Relaxed structures from a DFT study of the hcp Ru(0001) / B32 LiAl(110) junction

They can include metastable forms and reference structures, such as a clean host or a free molecule. Learned potentials proposed many of the starting structures, and made any amorphous part.

One of the parted halves (30 Al and 30 Li atoms), relaxed in r2SCAN with the first 24 atoms held:
60
Lattice="4.5847 0 0 0 18.9803 0 0 0 33" pbc="T T F"
Li 1.701 0.366 24.112
Li 3.994 1.955 24.112
Al 1.701 3.533 24.112
Al 3.994 5.115 24.112
Li 1.701 6.693 24.112
Li 3.994 8.282 24.112
Al 1.701 9.859 24.112
Al 3.994 11.442 24.112
Li 1.701 13.02 24.112
Li 3.994 14.608 24.112
Al 1.701 16.186 24.112
Al 3.994 17.769 24.112
Al 3.994 0.369 26.357
Al 1.701 1.952 26.357
Li 3.994 3.53 26.357
Li 1.701 5.118 26.357
Al 3.994 6.696 26.357
Al 1.701 8.279 26.357
Li 3.994 9.857 26.357
Li 1.701 11.445 26.357
Al 3.994 13.023 26.357
Al 1.701 14.605 26.357
Li 3.994 16.183 26.357
Li 1.701 17.772 26.357
Li 3.983 3.43 17.131
Li 1.695 5.216 17.129
Li 3.983 9.755 17.129
Li 1.695 11.546 17.129
Li 3.983 16.085 17.128
Li 1.694 17.872 17.13
Al 3.988 0.463 17.362
Al 1.69 1.858 17.363
Al 3.988 6.788 17.362
Al 1.691 8.183 17.362
Al 3.988 13.118 17.363
Al 1.69 14.513 17.362
Al 1.698 3.531 19.516
Al 3.984 5.116 19.516
Al 1.698 9.858 19.515
Al 3.984 11.443 19.515
Al 1.698 16.186 19.516
Al 3.984 17.77 19.516
Li 1.69 0.347 19.613
Li 3.992 1.973 19.613
Li 1.69 6.674 19.613
Li 3.993 8.299 19.613
Li 1.69 13.002 19.612
Li 3.993 14.628 19.613
Al 3.995 0.35 21.834
Al 1.694 1.971 21.834
Li 3.986 3.552 21.825
Li 1.704 5.096 21.825
Al 3.995 6.677 21.834
Al 1.694 8.298 21.833
Li 3.986 9.879 21.824
Li 1.704 11.423 21.824
Al 3.995 13.004 21.833
Al 1.694 14.624 21.833
Li 3.986 16.206 21.825
Li 1.704 17.75 21.825
